Relaxed surfaces of SiMn5O12 (Cmmm)

Miller indices refer to the conventional cell with roughly a = 18.5 Å, b = 6.2 Å, c = 2.8 Å. A slab's termination, or an adsorbate's site, needn't be the most stable one. Unless it was free, the lattice is the bulk crystal's, which may come from another functional.

A (100) slab (10 Mn, 24 O and 2 Si atoms, net moment 6.1 μB), relaxed in r2SCAN+U:
36
Lattice="2.8358 0 0 0 6.1628 0 0 0 32.1702" pbc="T T F"
O 1.418 0 7.138
O 0 1.909 8.237
O 0 4.254 8.237
Mn 0 0 8.272
Mn 1.418 3.081 8.495
O 1.418 0 9.572
O 1.418 3.081 10.323
Mn 1.418 0 11.398
O 0 1.276 11.441
O 0 4.887 11.441
Si 0 3.081 11.497
O 1.418 3.081 12.578
O 1.418 0 13.328
Mn 0 0 14.531
O 0 1.877 14.51
Mn 1.418 3.081 14.53
O 0 4.285 14.51
O 1.418 0 15.766
O 1.418 3.081 16.404
Mn 1.418 0 17.64
Mn 0 3.081 17.639
O 0 1.204 17.66
O 0 4.959 17.66
O 1.418 3.081 18.842
O 1.418 0 19.592
Si 0 0 20.674
O 0 1.806 20.729
O 0 4.357 20.729
Mn 1.418 3.081 20.773
O 1.418 0 21.847
O 1.418 3.081 22.599
Mn 1.418 0 23.676
O 0 1.172 23.933
Mn 0 3.081 23.898
O 0 4.99 23.933
O 1.418 3.081 25.032

A (010) slab (20 Mn, 48 O and 4 Si atoms, net moment 11.4 μB), relaxed in r2SCAN+U:
72
Lattice="2.8358 0 0 0 18.5254 0 0 0 26.0451" pbc="T T F"
O 0 0 7.188
O 0 6.267 7.156
O 0 12.259 7.156
O 1.418 1.921 8.203
O 1.418 4.292 8.176
O 1.418 14.233 8.176
O 1.418 16.604 8.203
Mn 1.418 0 8.322
Mn 1.418 6.214 8.28
Mn 1.418 12.311 8.28
Mn 0 3.105 8.436
O 1.418 8.175 8.35
O 1.418 10.351 8.35
Mn 0 15.42 8.436
Si 0 9.263 8.653
O 0 6.179 9.587
O 0 12.346 9.587
O 0 0 9.651
O 0 3.063 10.243
O 0 15.463 10.243
O 0 9.263 10.317
Si 0 0 11.372
Mn 0 6.163 11.415
Mn 0 12.363 11.415
O 1.418 1.135 11.457
Mn 1.418 3.044 11.494
O 1.418 4.943 11.476
O 1.418 7.392 11.492
O 1.418 11.133 11.492
O 1.418 13.582 11.476
Mn 1.418 15.481 11.494
O 1.418 17.39 11.457
Mn 1.418 9.263 11.598
O 0 3.055 12.672
O 0 15.471 12.672
O 0 9.263 12.806
O 0 0 13.239
O 0 6.208 13.373
O 0 12.317 13.373
Mn 1.418 0 14.448
O 1.418 1.871 14.553
Mn 0 3.1 14.63
O 1.418 4.32 14.569
Mn 1.418 6.219 14.551
O 1.418 8.127 14.588
O 1.418 10.398 14.588
Mn 1.418 12.307 14.551
O 1.418 14.206 14.569
Mn 0 15.425 14.63
O 1.418 16.655 14.553
Si 0 9.263 14.673
O 0 0 15.729
O 0 6.2 15.802
O 0 12.325 15.802
O 0 9.263 16.394
O 0 3.084 16.458
O 0 15.442 16.458
Si 0 0 17.392
Mn 0 6.158 17.61
Mn 0 12.368 17.61
O 1.418 1.088 17.695
Mn 1.418 9.263 17.723
O 1.418 17.437 17.695
Mn 1.418 3.048 17.765
O 1.418 7.342 17.842
O 1.418 11.184 17.842
Mn 1.418 15.477 17.765
O 1.418 4.971 17.87
O 1.418 13.555 17.87
O 0 2.996 18.889
O 0 9.263 18.857
O 0 15.529 18.889

A (110) slab (10 Mn, 24 O and 2 Si atoms, net moment 3 μB), relaxed in r2SCAN+U with the first 16 atoms held:
36
Lattice="2.8358 0 0 0 9.7618 0 0 0 26.5102" pbc="T T F"
O 1.418 8.952 11.013
O 0 4.466 11.235
Mn 0 7.798 11.397
O 0 1.371 11.616
O 1.418 6.641 11.781
Mn 1.418 4.837 12.382
O 1.418 3.015 12.988
O 0 8.426 13.165
Si 0 1.945 13.344
O 0 5.227 13.523
O 1.418 0.875 13.7
Mn 1.418 8.816 14.305
O 1.418 7.011 14.906
O 0 2.52 15.071
Mn 0 5.854 15.291
O 0 9.187 15.452
O 1.793 0.835 7.052
O 2.614 6.424 7.184
O 0.79 8.404 7.474
Si 0.368 0.187 7.627
Mn 1.197 6.794 8.367
O 1.337 4.955 8.739
O 0.094 0.502 9.244
Mn 2.783 3.873 9.373
O 1.391 2.643 9.625
O 2.665 7.163 9.558
Mn 1.44 0.978 10.456
O 1.418 4.713 15.66
Mn 1.418 2.956 16.29
O 1.418 1.206 17.117
O 0 6.445 17.082
Mn 0 0.007 17.284
O 0 3.354 17.369
O 1.418 8.692 17.957
Mn 1.418 6.892 18.275
O 0 6.88 19.404

A (310) slab (15 Mn, 36 O and 3 Si atoms, net moment 9 μB), relaxed in r2SCAN+U with the first 22 atoms held:
54
Lattice="2.8358 0 0 0 13.0863 0 0 0 26.9436" pbc="T T F"
O 0 7.447 11.079
O 0 11.748 11.062
O 1.418 0.877 11.502
O 1.418 5.226 11.515
O 1.418 9.531 11.572
Mn 0 0.014 12.363
Mn 0 4.366 12.373
Si 0 8.733 12.368
O 1.418 3.503 13.234
O 1.418 7.935 13.165
O 1.418 12.24 13.222
O 0 1.312 13.718
O 0 5.718 13.674
O 0 10.019 13.657
Mn 1.418 6.576 14.521
Mn 1.418 10.91 14.549
Mn 1.418 2.157 14.578
O 0 3.015 15.424
O 0 7.421 15.381
O 0 11.8 15.442
O 1.418 5.23 15.864
O 1.418 9.58 15.877
O 1.418 0.618 7.044
O 1.418 9.432 7.08
O 1.418 5.031 7.183
Mn 0 0.035 8.008
Mn 0 8.805 8.018
Si 0 4.556 8.07
O 1.418 3.493 8.744
O 1.418 7.775 8.78
O 1.418 12.114 8.805
O 0 1.325 9.277
O 0 5.667 9.34
O 0 9.992 9.373
Mn 1.418 2.22 10.126
Mn 1.418 6.59 10.199
Mn 1.418 10.903 10.204
O 0 3.073 10.977
O 1.418 0.776 15.903
Si 0 0 16.689
Mn 0 4.386 16.748
Mn 0 8.748 16.753
O 1.418 12.226 17.464
O 1.418 3.48 17.588
O 1.418 7.839 17.583
O 0 1.145 17.989
O 0 9.971 18.139
O 0 5.593 18.152
Mn 1.418 2.144 18.817
Mn 1.418 11.041 18.845
Mn 1.418 6.617 18.917
O 0 2.715 19.79
O 0 11.709 19.757
O 0 7.236 19.862
